Relaxed structures from a DFT study of O on C's site at the Si core of the basal 90° Shockley partial in SiC (P63mc)

They can include metastable forms and reference structures, such as a clean host or a free molecule. Learned potentials proposed many of the starting structures, and made any amorphous part.

The defect in the dipole's cell (C447OSi448), relaxed in r2SCAN:
896
Lattice="19.5527 -20.1928 -1.5565 17.7566 20.1928 1.5522 0 0 12.3107" pbc="T T T"
Si 8.971 -2.387 -0.186
C 8.886 -5.504 -0.064
C 17.597 -17.947 -0.022
Si 19.386 -17.332 -0.016
C 19.464 -15.439 -0.015
Si 15.951 -14.772 -0.019
Si 21.251 -14.819 -0.014
C 15.975 -12.888 -0.016
C 21.287 -12.918 -0.014
Si 14.208 -12.266 -0.017
Si 19.518 -12.279 -0.015
Si 24.854 -12.313 -0.019
C 14.204 -10.395 -0.016
C 19.521 -10.39 -0.013
C 24.863 -10.402 -0.012
Si 12.428 -9.787 -0.018
Si 17.743 -9.759 -0.013
Si 23.083 -9.757 -0.011
Si 28.431 -9.766 -0.01
C 12.409 -7.914 -0.021
C 17.719 -7.868 -0.012
C 23.072 -7.847 -0.007
C 28.438 -7.838 0
Si 8.88 -7.353 -0.037
Si 14.169 -7.28 -0.014
Si 19.488 -7.238 -0.009
Si 24.854 -7.203 -0.003
Si 30.23 -7.21 -0.004
C 14.127 -5.403 -0.01
C 19.434 -5.349 -0.007
C 24.823 -5.291 0.002
C 30.254 -5.293 0
Si 10.641 -4.887 -0.02
Si 5.404 -4.813 -0.021
Si 15.872 -4.746 -0.007
Si 21.199 -4.706 -0.006
Si 32.07 -4.685 0.005
Si 26.612 -4.626 0.041
C 10.65 -3.056 -0.01
C 5.485 -2.927 -0.019
C 15.772 -2.855 0.001
C 21.086 -2.811 -0.009
C 32.151 -2.772 0
Si 13.987 -2.253 0.003
Si 3.784 -2.239 0.011
Si 19.266 -2.197 -0.004
Si 24.641 -2.121 0.016
Si 30.361 -2.111 0.02
C 13.786 -0.366 0.027
C 19.061 -0.312 -0.002
C 36.013 -0.298 -0.013
C 26.553 -2.689 0.095
C 4.052 -0.346 0.07
Si 5.931 0.242 0.122
Si 11.992 0.228 0.071
Si 27.201 0.538 0.356
Si 9.406 0.203 1.202
C 8.068 -3.029 1.362
Si 25.102 0.524 1.409
C 8.97 2.093 1.413
C 20.238 -17.974 1.529
Si 16.777 -17.262 1.515
C 22.124 -15.464 1.527
C 16.831 -15.392 1.519
Si 23.924 -14.852 1.521
Si 18.602 -14.785 1.523
C 13.329 -12.875 1.523
C 18.632 -12.896 1.524
C 23.955 -12.941 1.522
Si 16.862 -12.271 1.524
Si 22.181 -12.294 1.525
C 11.549 -10.408 1.523
C 16.861 -10.39 1.525
C 22.19 -10.394 1.527
C 27.537 -10.416 1.527
Si 9.772 -9.807 1.52
Si 15.084 -9.771 1.524
Si 20.408 -9.759 1.527
Si 25.757 -9.761 1.529
C 9.762 -7.943 1.509
C 15.061 -7.889 1.524
C 20.388 -7.86 1.53
C 25.754 -7.842 1.534
Si 11.527 -7.324 1.524
Si 16.822 -7.253 1.528
Si 22.164 -7.227 1.531
Si 27.54 -7.2 1.544
C 6.253 -5.457 1.515
C 11.506 -5.463 1.528
C 16.77 -5.368 1.531
C 22.114 -5.332 1.534
Si 8.026 -4.878 1.456
Si 13.239 -4.785 1.528
Si 18.525 -4.724 1.532
Si 23.888 -4.681 1.539
C 2.881 -2.87 1.542
C 13.166 -2.895 1.541
C 18.412 -2.832 1.535
C 23.775 -2.785 1.54
Si 6.369 -2.359 1.526
Si 11.394 -2.311 1.525
Si 16.61 -2.216 1.542
Si 21.94 -2.177 1.536
C 1.342 -0.314 1.549
C 21.702 -0.294 1.532
C 33.368 -0.254 1.491
Si 19.901 0.328 1.541
Si 35.183 0.352 1.513
Si 29.944 0.498 1.454
C 3.356 2.195 1.549
C 19.731 2.22 1.542
C 24.925 2.377 1.545
C 30.087 2.353 1.518
Si 5.185 2.795 1.543
Si 10.755 2.755 1.516
Si 16.158 2.821 1.546
Si 21.476 2.863 1.539
Si 31.876 2.942 1.521
C 5.251 4.695 1.535
C 10.69 4.657 1.532
C 16.071 4.712 1.543
C 21.401 4.748 1.543
C 31.931 4.812 1.53
Si 7.059 5.305 1.509
Si 12.472 5.314 1.541
Si 17.841 5.355 1.543
Si 23.152 5.401 1.547
Si 28.432 5.459 1.543
C 7.078 7.226 1.529
C 12.445 7.225 1.544
C 17.799 7.251 1.544
C 23.121 7.28 1.544
C 28.43 7.323 1.538
Si 10.655 7.851 1.542
Si 16.013 7.871 1.545
Si 21.343 7.886 1.543
Si 26.653 7.915 1.543
C 10.656 9.768 1.548
C 16.005 9.767 1.548
C 21.328 9.765 1.542
C 26.643 9.776 1.535
Si 19.556 10.397 1.545
Si 24.866 10.382 1.538
C 24.863 12.25 1.534
C 19.568 12.288 1.548
Si 21.343 12.899 1.543
C 21.384 14.781 1.544
C 27.541 -5.286 1.558
Si 29.364 -4.673 1.557
C 29.416 -2.787 1.57
Si 33.075 -2.155 1.557
Si 27.653 -2.107 1.605
C 11.155 -0.422 1.592
C 16.395 -0.33 1.558
Si 3.152 0.303 1.566
Si 14.573 0.285 1.583
C 14.386 2.178 1.55
Si 26.674 2.99 1.596
C 26.673 4.846 1.566
Si 14.226 10.405 1.551
C 14.245 12.314 1.559
Si 16.033 12.934 1.555
C 16.084 14.831 1.56
Si 17.882 15.452 1.555
C 17.992 17.35 1.56
Si 16.241 17.998 1.56
C 28.225 -0.237 1.709
C 6.743 -0.524 1.757
C 8.275 -0.528 2.47
O 31.043 0.322 2.811
Si 8.805 -2.358 2.905
Si 8.88 -7.341 3.044
C 8.875 -5.48 3.019
Si 10.615 -4.831 3.048
C 24.427 -0.244 3.004
Si 32.702 0.524 3.002
Si 7.944 2.717 2.972
C 7.956 4.639 3.027
C 17.586 -17.947 3.059
Si 19.378 -17.332 3.067
C 19.46 -15.44 3.064
Si 15.955 -14.771 3.062
Si 21.248 -14.819 3.065
C 15.98 -12.888 3.063
C 21.285 -12.918 3.064
Si 14.21 -12.272 3.064
Si 19.516 -12.28 3.066
Si 24.855 -12.317 3.059
C 14.207 -10.4 3.063
C 19.521 -10.39 3.067
C 24.863 -10.407 3.066
Si 12.431 -9.792 3.061
Si 17.742 -9.761 3.066
Si 23.082 -9.759 3.067
Si 28.429 -9.77 3.07
C 12.416 -7.924 3.057
C 17.718 -7.87 3.067
C 23.07 -7.849 3.07
C 28.433 -7.846 3.082
Si 14.171 -7.281 3.061
Si 19.487 -7.24 3.069
Si 24.852 -7.208 3.074
Si 30.226 -7.217 3.089
C 14.13 -5.404 3.063
C 19.431 -5.351 3.072
C 24.822 -5.297 3.076
C 30.238 -5.308 3.111
Si 5.405 -4.819 3.065
Si 15.872 -4.744 3.07
Si 21.196 -4.709 3.073
Si 32.044 -4.665 3.09
Si 26.614 -4.64 3.086
C 5.491 -2.941 3.072
C 10.572 -2.937 3.055
C 15.769 -2.851 3.078
C 21.079 -2.817 3.073
C 26.569 -2.697 3.089
C 32.094 -2.741 3.1
Si 3.78 -2.248 3.081
Si 13.978 -2.247 3.085
Si 19.264 -2.199 3.075
Si 24.684 -2.13 3.051
C 13.701 -0.365 3.14
C 3.97 -0.35 3.109
C 19.051 -0.315 3.073
C 35.999 -0.291 3.071
Si 5.765 0.239 3.145
Si 0.506 0.328 3.091
Si 17.251 0.311 3.086
Si 22.566 0.357 3.051
C 6.07 2.129 3.067
C 11.665 2.119 3.087
C 17.075 2.204 3.082
C 22.364 2.244 3.079
C 27.538 2.366 3.136
C 32.777 2.357 3.057
Si 2.493 2.833 3.091
Si 13.456 2.782 3.09
Si 18.83 2.843 3.079
Si 24.083 2.922 3.097
Si 29.293 2.986 3.091
C 13.38 4.68 3.082
C 18.745 4.73 3.08
C 24.038 4.795 3.096
C 29.31 4.845 3.078
Si 9.761 5.276 3.067
Si 15.16 5.335 3.083
Si 20.504 5.373 3.081
Si 25.789 5.441 3.101
Si 31.074 5.445 3.076
C 9.758 7.204 3.078
C 15.123 7.239 3.084
C 20.464 7.262 3.081
C 25.772 7.308 3.086
Si 7.978 7.858 3.072
Si 13.334 7.859 3.085
Si 18.684 7.879 3.082
Si 23.996 7.901 3.083
Si 29.312 7.921 3.078
C 13.33 9.766 3.089
C 18.67 9.766 3.084
C 23.983 9.768 3.078
Si 11.551 10.415 3.089
Si 16.896 10.402 3.087
Si 22.21 10.389 3.081
C 11.562 12.338 3.097
C 16.914 12.301 3.091
C 22.214 12.27 3.081
Si 18.695 12.92 3.088
Si 23.987 12.867 3.073
Si 13.355 12.96 3.097
C 18.746 14.811 3.091
C 13.391 14.867 3.106
Si 20.532 15.428 3.086
Si 15.202 15.478 3.099
C 15.298 17.381 3.102
Si 18.903 17.982 3.097
Si 30.197 -2.133 3.238
Si 11.822 0.219 3.187
Si 27.928 0.553 3.396
Si 8.339 0.212 4.293
Si 30.018 0.348 4.348
C 8.054 -3.008 4.495
C 8.797 2.079 4.503
C 20.234 -17.975 4.604
Si 22.041 -17.358 4.609
C 22.122 -15.464 4.602
C 16.808 -15.428 4.6
Si 23.922 -14.851 4.597
Si 18.588 -14.804 4.603
C 13.325 -12.888 4.601
C 18.625 -12.908 4.603
C 23.954 -12.941 4.599
Si 16.859 -12.275 4.604
Si 22.18 -12.295 4.603
C 11.55 -10.41 4.599
C 16.86 -10.393 4.604
C 22.19 -10.396 4.606
C 27.535 -10.419 4.605
Si 9.773 -9.809 4.595
Si 15.084 -9.77 4.602
Si 20.409 -9.758 4.606
Si 25.754 -9.766 4.607
C 9.764 -7.945 4.582
C 15.06 -7.887 4.602
C 20.389 -7.859 4.608
C 25.746 -7.85 4.614
Si 11.526 -7.322 4.587
Si 16.822 -7.253 4.605
Si 22.166 -7.225 4.61
Si 27.526 -7.206 4.621
C 6.253 -5.463 4.597
C 11.505 -5.457 4.581
C 16.769 -5.369 4.609
C 22.12 -5.328 4.612
C 27.502 -5.292 4.639
Si 8.017 -4.869 4.555
Si 13.245 -4.796 4.602
Si 18.524 -4.725 4.611
Si 23.897 -4.676 4.613
C 2.883 -2.864 4.621
C 13.18 -2.917 4.613
C 18.41 -2.833 4.614
C 23.806 -2.773 4.604
Si 11.413 -2.364 4.626
Si 6.373 -2.3 4.608
Si 16.611 -2.216 4.617
Si 21.95 -2.176 4.605
Si 33.083 -2.158 4.6
C 1.356 -0.314 4.639
C 16.408 -0.33 4.624
C 21.701 -0.295 4.58
C 33.317 -0.247 4.566
Si 14.598 0.287 4.64
Si 19.899 0.327 4.602
Si 25.155 0.379 4.595
Si 35.157 0.357 4.606
C 3.37 2.189 4.633
C 14.401 2.18 4.623
C 19.727 2.219 4.616
C 24.972 2.277 4.627
C 30.171 2.302 4.588
Si 10.686 2.683 4.599
Si 5.205 2.781 4.627
Si 16.165 2.824 4.621
Si 21.47 2.863 4.615
Si 31.895 2.941 4.61
C 10.657 4.617 4.612
C 5.258 4.685 4.615
C 16.075 4.714 4.62
C 21.398 4.749 4.619
C 26.671 4.827 4.64
C 31.946 4.815 4.611
Si 7.066 5.291 4.589
Si 12.455 5.294 4.618
Si 17.843 5.356 4.62
Si 23.146 5.412 4.623
Si 28.434 5.442 4.623
C 7.08 7.217 4.607
C 12.437 7.213 4.621
C 17.8 7.252 4.621
C 23.117 7.287 4.621
C 28.429 7.313 4.618
Si 10.653 7.85 4.618
Si 16.014 7.871 4.622
Si 21.341 7.889 4.62
Si 26.654 7.912 4.621
C 10.656 9.766 4.625
C 16.005 9.767 4.624
C 21.326 9.766 4.62
C 26.644 9.773 4.613
Si 14.227 10.406 4.626
Si 19.555 10.397 4.623
Si 24.868 10.383 4.615
C 14.245 12.315 4.631
C 19.567 12.288 4.625
C 24.865 12.254 4.611
Si 16.033 12.936 4.629
Si 21.343 12.898 4.621
C 16.083 14.834 4.632
C 21.383 14.779 4.623
Si 17.881 15.455 4.63
C 17.99 17.355 4.634
Si 16.237 18.002 4.633
Si 29.302 -4.681 4.664
C 29.243 -2.796 4.737
Si 27.376 -2.106 4.703
C 6.592 -0.404 4.687
Si 3.179 0.298 4.666
Si 26.683 2.964 4.664
C 11.025 -0.535 4.836
C 26.96 -0.242 4.782
C 9.482 -0.556 5.513
Si 8.971 -2.387 5.97
C 17.582 -17.96 6.135
Si 19.373 -17.338 6.142
C 19.458 -15.446 6.141
Si 15.942 -14.79 6.138
Si 21.246 -14.822 6.142
C 15.972 -12.9 6.14
C 21.285 -12.92 6.142
Si 14.207 -12.271 6.138
Si 19.514 -12.285 6.142
Si 24.853 -12.315 6.138
C 14.205 -10.398 6.139
C 19.52 -10.393 6.143
C 24.862 -10.406 6.146
Si 12.429 -9.788 6.137
Si 17.742 -9.761 6.142
Si 23.082 -9.759 6.146
Si 28.43 -9.771 6.146
C 12.41 -7.915 6.134
C 17.718 -7.87 6.144
C 23.069 -7.849 6.149
Si 8.881 -7.354 6.118
Si 14.169 -7.28 6.141
Si 19.487 -7.239 6.147
C 8.886 -5.505 6.091
C 14.127 -5.403 6.145
C 19.433 -5.35 6.149
Si 10.641 -4.887 6.135
Si 5.404 -4.813 6.134
Si 15.872 -4.746 6.149
Si 21.198 -4.707 6.149
C 10.65 -3.056 6.146
C 5.485 -2.927 6.136
C 21.084 -2.812 6.147
C 32.151 -2.793 6.149
C 24.254 -0.268 6.096
C 30.642 -0.257 6.052
C 35.996 -0.297 6.139
Si 22.505 0.347 6.125
Si 32.481 0.378 6.118
C 11.692 2.12 6.142
C 22.355 2.243 6.149
C 32.704 2.261 6.147
Si 7.955 2.72 6.091
Si 24.076 2.928 6.149
Si 29.295 2.908 6.138
C 7.96 4.641 6.127
C 29.306 4.797 6.15
Si 9.761 5.279 6.146
Si 7.978 7.857 6.15
C 28.436 -7.847 6.156
Si 24.851 -7.208 6.152
Si 30.234 -7.23 6.159
C 24.817 -5.296 6.16
C 30.26 -5.33 6.169
Si 32.071 -4.701 6.156
Si 26.605 -4.635 6.197
C 15.773 -2.855 6.156
Si 13.987 -2.253 6.158
Si 3.784 -2.239 6.165
Si 19.266 -2.198 6.151
Si 30.351 -2.157 6.159
Si 24.637 -2.126 6.176
C 13.786 -0.366 6.183
C 4.052 -0.346 6.225
C 19.061 -0.312 6.152
Si 11.992 0.228 6.226
Si 0.494 0.327 6.162
Si 17.245 0.311 6.166
C 6.1 2.138 6.183
C 17.073 2.204 6.163
C 27.529 2.347 6.216
Si 13.468 2.793 6.154
Si 18.83 2.84 6.158
Si 34.485 2.876 6.152
C 13.385 4.687 6.157
C 18.745 4.728 6.159
C 24.034 4.798 6.153
Si 15.163 5.338 6.158
Si 20.505 5.371 6.159
Si 25.789 5.437 6.172
Si 31.067 5.425 6.15
C 9.759 7.205 6.156
C 15.125 7.239 6.16
C 20.464 7.261 6.159
C 25.772 7.306 6.161
Si 13.335 7.857 6.159
Si 18.684 7.878 6.16
Si 23.996 7.9 6.159
Si 29.313 7.92 6.153
C 13.333 9.762 6.163
C 18.67 9.766 6.162
C 23.983 9.768 6.155
Si 11.553 10.407 6.166
Si 16.896 10.401 6.164
Si 22.21 10.389 6.158
C 11.569 12.321 6.174
C 16.913 12.301 6.166
C 22.214 12.269 6.158
Si 18.694 12.921 6.164
Si 23.988 12.864 6.152
Si 13.358 12.953 6.169
C 18.746 14.812 6.166
C 13.399 14.858 6.171
Si 20.532 15.431 6.164
Si 15.205 15.478 6.17
C 15.304 17.383 6.169
Si 18.904 17.982 6.175
C 26.537 -2.697 6.265
Si 5.931 0.242 6.277
Si 27.192 0.532 6.516
Si 9.406 0.203 7.357
C 8.068 -3.029 7.517
Si 8.025 -4.878 7.611
C 33.355 -0.28 7.642
Si 25.095 0.528 7.554
C 8.97 2.093 7.568
C 20.234 -17.978 7.684
C 22.122 -15.466 7.683
C 16.81 -15.427 7.677
Si 23.922 -14.853 7.677
Si 18.588 -14.804 7.678
C 13.328 -12.879 7.677
C 18.625 -12.908 7.68
C 23.954 -12.942 7.679
Si 16.859 -12.276 7.678
Si 22.18 -12.296 7.681
C 11.549 -10.409 7.676
C 16.86 -10.393 7.679
C 22.189 -10.396 7.684
C 27.537 -10.416 7.684
Si 9.772 -9.808 7.675
Si 15.084 -9.772 7.678
Si 20.408 -9.76 7.683
Si 25.758 -9.761 7.684
C 9.762 -7.943 7.664
C 15.061 -7.89 7.678
C 20.388 -7.861 7.686
C 25.757 -7.839 7.69
Si 11.527 -7.324 7.678
Si 16.822 -7.253 7.683
Si 22.163 -7.227 7.688
Si 27.544 -7.198 7.697
C 6.252 -5.457 7.67
C 11.506 -5.463 7.683
C 16.77 -5.368 7.687
C 22.113 -5.333 7.691
C 27.55 -5.279 7.713
Si 13.239 -4.785 7.684
Si 18.524 -4.724 7.688
Si 23.886 -4.681 7.695
Si 29.379 -4.673 7.71
C 2.88 -2.87 7.696
C 13.166 -2.895 7.696
C 18.411 -2.832 7.69
C 23.769 -2.786 7.698
C 29.448 -2.776 7.731
Si 6.368 -2.36 7.681
Si 11.394 -2.311 7.681
Si 16.61 -2.216 7.697
Si 21.937 -2.177 7.691
Si 33.105 -2.176 7.686
C 11.155 -0.422 7.747
C 1.338 -0.315 7.701
C 16.395 -0.33 7.714
C 21.703 -0.294 7.683
Si 3.149 0.302 7.72
Si 14.573 0.285 7.738
Si 19.901 0.328 7.694
Si 35.155 0.341 7.674
Si 29.932 0.381 7.659
C 3.355 2.193 7.704
C 14.386 2.178 7.706
C 19.731 2.22 7.696
C 30.094 2.275 7.697
C 24.922 2.38 7.701
Si 5.184 2.795 7.699
Si 10.755 2.755 7.671
Si 16.158 2.821 7.701
Si 21.476 2.863 7.692
Si 31.863 2.896 7.689
Si 26.675 2.986 7.744
C 5.251 4.695 7.691
C 10.69 4.657 7.688
C 16.071 4.712 7.698
C 21.401 4.748 7.697
C 26.672 4.842 7.719
C 31.925 4.782 7.69
Si 7.058 5.304 7.665
Si 12.472 5.314 7.696
Si 17.841 5.355 7.698
Si 23.152 5.401 7.701
Si 28.435 5.447 7.685
C 7.078 7.224 7.685
C 12.445 7.224 7.699
C 17.799 7.251 7.699
C 23.12 7.28 7.698
C 28.43 7.315 7.688
Si 10.655 7.849 7.697
Si 16.014 7.87 7.7
Si 21.343 7.886 7.698
Si 26.654 7.912 7.696
C 10.657 9.765 7.704
C 16.005 9.766 7.702
C 21.328 9.765 7.697
C 26.644 9.774 7.69
Si 14.226 10.403 7.703
Si 19.556 10.397 7.7
Si 24.867 10.381 7.693
C 24.864 12.249 7.689
C 14.245 12.312 7.707
C 19.568 12.288 7.702
Si 16.033 12.934 7.705
Si 21.343 12.899 7.698
C 16.084 14.831 7.706
C 21.384 14.781 7.699
Si 17.881 15.453 7.706
C 17.99 17.351 7.709
Si 16.238 17.999 7.706
Si 27.656 -2.105 7.774
C 6.743 -0.524 7.913
C 28.164 -0.249 7.89
C 8.275 -0.528 8.626
Si 8.805 -2.359 9.06
Si 7.944 2.717 9.127
C 17.581 -17.958 9.214
Si 19.373 -17.336 9.219
C 19.457 -15.444 9.218
Si 15.955 -14.773 9.215
Si 21.245 -14.82 9.219
C 15.979 -12.89 9.218
C 21.283 -12.919 9.219
Si 14.211 -12.269 9.216
Si 19.513 -12.284 9.219
Si 24.856 -12.315 9.215
C 14.207 -10.398 9.217
C 19.52 -10.393 9.221
C 24.865 -10.403 9.222
Si 12.431 -9.793 9.215
Si 17.742 -9.762 9.219
Si 23.084 -9.757 9.222
Si 28.431 -9.766 9.226
C 12.416 -7.925 9.212
C 17.717 -7.87 9.222
C 23.073 -7.847 9.226
C 28.438 -7.837 9.238
Si 8.88 -7.34 9.199
Si 14.171 -7.281 9.216
Si 19.486 -7.239 9.224
Si 24.856 -7.203 9.228
Si 30.232 -7.214 9.245
C 8.875 -5.48 9.174
C 14.13 -5.404 9.218
C 19.431 -5.351 9.227
C 24.827 -5.293 9.231
Si 5.404 -4.819 9.22
Si 10.615 -4.831 9.203
Si 15.871 -4.744 9.226
Si 21.196 -4.708 9.228
Si 32.081 -4.699 9.243
Si 26.618 -4.627 9.241
C 5.49 -2.941 9.228
C 10.572 -2.937 9.211
C 15.769 -2.851 9.233
C 21.078 -2.816 9.229
C 32.177 -2.803 9.247
C 26.569 -2.694 9.245
Si 3.778 -2.248 9.236
Si 13.978 -2.247 9.24
Si 19.263 -2.199 9.231
Si 24.682 -2.125 9.204
C 19.052 -0.314 9.228
C 30.822 -0.252 9.167
C 35.998 -0.299 9.223
C 24.419 -0.24 9.154
Si 0.502 0.323 9.244
Si 17.252 0.312 9.241
Si 22.563 0.358 9.203
Si 32.563 0.363 9.198
C 6.07 2.129 9.222
C 11.665 2.119 9.242
C 17.075 2.204 9.237
C 22.362 2.245 9.233
C 32.716 2.258 9.223
Si 2.49 2.831 9.245
Si 13.456 2.782 9.246
Si 18.831 2.843 9.234
Si 24.079 2.926 9.249
Si 34.489 2.877 9.225
Si 29.285 2.995 9.228
C 7.956 4.638 9.182
C 13.38 4.68 9.237
C 18.745 4.73 9.236
C 24.036 4.798 9.25
C 29.306 4.849 9.225
Si 9.761 5.276 9.222
Si 15.16 5.334 9.239
Si 20.505 5.372 9.236
Si 31.074 5.44 9.226
C 9.759 7.203 9.234
C 15.124 7.238 9.239
C 20.465 7.262 9.236
C 25.772 7.309 9.239
Si 7.978 7.857 9.229
Si 13.335 7.858 9.24
Si 18.684 7.878 9.237
Si 23.995 7.902 9.237
Si 29.312 7.92 9.228
C 13.333 9.764 9.244
C 18.671 9.766 9.239
C 23.982 9.769 9.233
Si 11.553 10.41 9.247
Si 16.896 10.401 9.241
Si 22.21 10.39 9.236
C 16.913 12.301 9.244
C 22.213 12.27 9.236
Si 13.361 12.947 9.25
Si 18.694 12.92 9.242
Si 23.987 12.867 9.228
C 18.745 14.811 9.244
Si 20.532 15.428 9.24
Si 15.213 15.468 9.249
C 15.318 17.369 9.248
Si 18.902 17.98 9.249
C 30.257 -5.297 9.262
Si 30.407 -2.116 9.252
C 3.969 -0.35 9.263
C 13.701 -0.365 9.295
Si 5.764 0.239 9.3
Si 11.822 0.219 9.342
C 27.535 2.372 9.294
Si 25.788 5.443 9.252
C 11.567 12.327 9.258
C 13.405 14.848 9.254
Si 27.884 0.559 9.592
Si 8.338 0.212 10.448
Si 29.978 0.546 10.622
C 9.763 -7.944 10.737
Si 11.526 -7.321 10.742
C 11.504 -5.457 10.736
Si 8.017 -4.869 10.71
C 8.053 -3.008 10.65
C 21.703 -0.293 10.736
C 8.797 2.079 10.658
Si 7.066 5.291 10.744
C 20.238 -17.974 10.756
C 22.124 -15.463 10.756
C 16.812 -15.422 10.755
Si 23.923 -14.85 10.751
Si 18.591 -14.801 10.758
C 13.325 -12.876 10.754
C 18.626 -12.906 10.759
C 23.954 -12.94 10.753
Si 16.86 -12.271 10.757
Si 22.181 -12.294 10.757
C 11.548 -10.407 10.754
C 16.86 -10.39 10.758
C 22.19 -10.394 10.76
C 27.537 -10.415 10.76
Si 9.771 -9.807 10.75
Si 15.084 -9.769 10.757
Si 20.409 -9.757 10.759
Si 25.759 -9.758 10.762
C 15.06 -7.886 10.757
C 20.39 -7.858 10.762
C 25.757 -7.834 10.768
Si 16.822 -7.252 10.76
Si 22.167 -7.223 10.764
Si 27.541 -7.184 10.777
C 6.253 -5.463 10.752
C 16.769 -5.368 10.764
C 22.122 -5.326 10.767
C 27.53 -5.248 10.792
Si 13.245 -4.796 10.758
Si 18.523 -4.724 10.766
Si 23.9 -4.672 10.767
Si 29.335 -4.608 10.787
C 2.883 -2.865 10.778
C 13.18 -2.917 10.768
C 18.41 -2.832 10.769
C 23.807 -2.769 10.759
C 29.334 -2.627 10.795
Si 11.413 -2.364 10.781
Si 6.372 -2.3 10.763
Si 16.611 -2.216 10.773
Si 21.95 -2.174 10.76
Si 33.119 -2.171 10.775
Si 27.379 -2.07 10.838
C 6.591 -0.404 10.842
C 1.357 -0.316 10.793
C 16.409 -0.33 10.779
C 33.366 -0.277 10.753
Si 3.179 0.298 10.82
Si 14.598 0.287 10.796
Si 19.899 0.328 10.758
Si 35.163 0.344 10.764
Si 25.127 0.384 10.752
C 3.37 2.188 10.787
C 14.402 2.18 10.779
C 19.726 2.22 10.771
C 24.965 2.282 10.782
C 30.149 2.397 10.763
Si 10.686 2.683 10.755
Si 5.205 2.78 10.782
Si 16.166 2.824 10.777
Si 21.47 2.863 10.771
Si 31.898 2.948 10.759
Si 26.673 2.973 10.818
C 10.657 4.617 10.767
C 5.258 4.685 10.77
C 16.075 4.714 10.776
C 21.398 4.749 10.774
C 26.668 4.834 10.794
C 31.946 4.818 10.765
Si 12.455 5.294 10.773
Si 17.844 5.356 10.775
Si 23.146 5.413 10.778
Si 28.427 5.457 10.769
C 7.08 7.218 10.763
C 12.437 7.214 10.777
C 17.801 7.252 10.777
C 23.117 7.288 10.776
C 28.427 7.322 10.768
Si 10.653 7.85 10.775
Si 16.015 7.871 10.777
Si 21.341 7.889 10.776
Si 26.652 7.915 10.775
C 10.656 9.766 10.782
C 16.006 9.766 10.78
C 21.326 9.767 10.775
C 26.642 9.775 10.767
Si 14.228 10.404 10.783
Si 19.555 10.397 10.778
Si 24.867 10.384 10.77
C 14.248 12.312 10.788
C 19.566 12.288 10.78
C 24.864 12.255 10.766
Si 16.035 12.932 10.785
Si 21.342 12.898 10.776
C 16.088 14.828 10.788
C 21.382 14.779 10.778
Si 17.884 15.453 10.785
C 17.995 17.352 10.789
Si 16.244 17.997 10.787
C 26.902 -0.234 10.949
C 11.024 -0.535 10.992
C 9.482 -0.556 11.668
C 30.67 -0.207 12.243
Si 7.955 2.72 12.246
C 24.249 -0.262 12.262
Si 0.503 0.327 12.318
Si 17.246 0.311 12.322
Si 22.501 0.349 12.286
Si 32.516 0.392 12.262
C 6.101 2.138 12.338
C 11.692 2.12 12.298
C 17.073 2.204 12.318
C 22.354 2.244 12.306
C 32.71 2.275 12.299
Si 2.491 2.836 12.319
Si 13.468 2.794 12.309
Si 18.831 2.84 12.314
Si 24.075 2.929 12.306
Si 34.494 2.883 12.305
Si 29.265 2.984 12.3
C 7.96 4.642 12.282
C 13.385 4.687 12.312
C 18.745 4.728 12.315
C 24.035 4.799 12.31
C 29.296 4.844 12.306
Si 9.761 5.279 12.302
Si 15.163 5.338 12.313
Si 20.505 5.371 12.314
Si 25.789 5.441 12.329
Si 31.068 5.444 12.302
C 9.759 7.206 12.311
C 15.125 7.24 12.316
C 20.465 7.261 12.315
C 25.772 7.309 12.317
Si 7.978 7.859 12.305
Si 13.335 7.859 12.315
Si 18.684 7.878 12.316
Si 23.996 7.901 12.315
Si 29.31 7.924 12.308
C 13.333 9.764 12.32
C 18.671 9.766 12.317
C 23.983 9.769 12.31
Si 11.553 10.41 12.322
Si 16.896 10.401 12.32
Si 22.21 10.389 12.313
C 11.571 12.327 12.331
C 16.913 12.301 12.324
C 22.213 12.269 12.314
Si 13.363 12.949 12.331
Si 18.694 12.92 12.321
Si 23.988 12.865 12.307
C 18.746 14.812 12.324
C 13.409 14.851 12.337
Si 20.532 15.43 12.32
Si 15.216 15.469 12.33
C 15.326 17.369 12.331
Si 18.904 17.981 12.332
C 27.522 2.361 12.369
